Relaxed crystal structures

Ag3InGa2Se6 (I-4), relaxed in r2SCAN+rVV10:
{"group": "I-4", "cell": {"a": 6.027, "c": 33.686}, "sites": [["Ag", "2a", 0, 0, 0], ["Ag", "2c", 0, 0.5, 0.25], ["Ag", "4e", 0, 0, 0.3364], ["Ag", "4f", 0, 0.5, 0.5798], ["In", "4e", 0, 0, 0.166], ["Ga", "2b", 0, 0, 0.5], ["Ga", "2d", 0, 0.5, 0.75], ["Ga", "4f", 0, 0.5, 0.0804], ["Se", "8g", 0.2189, 0.2512, 0.46], ["Se", "8g", 0.229, 0.2606, 0.1204], ["Se", "8g", 0.2341, 0.2666, 0.7904]]}
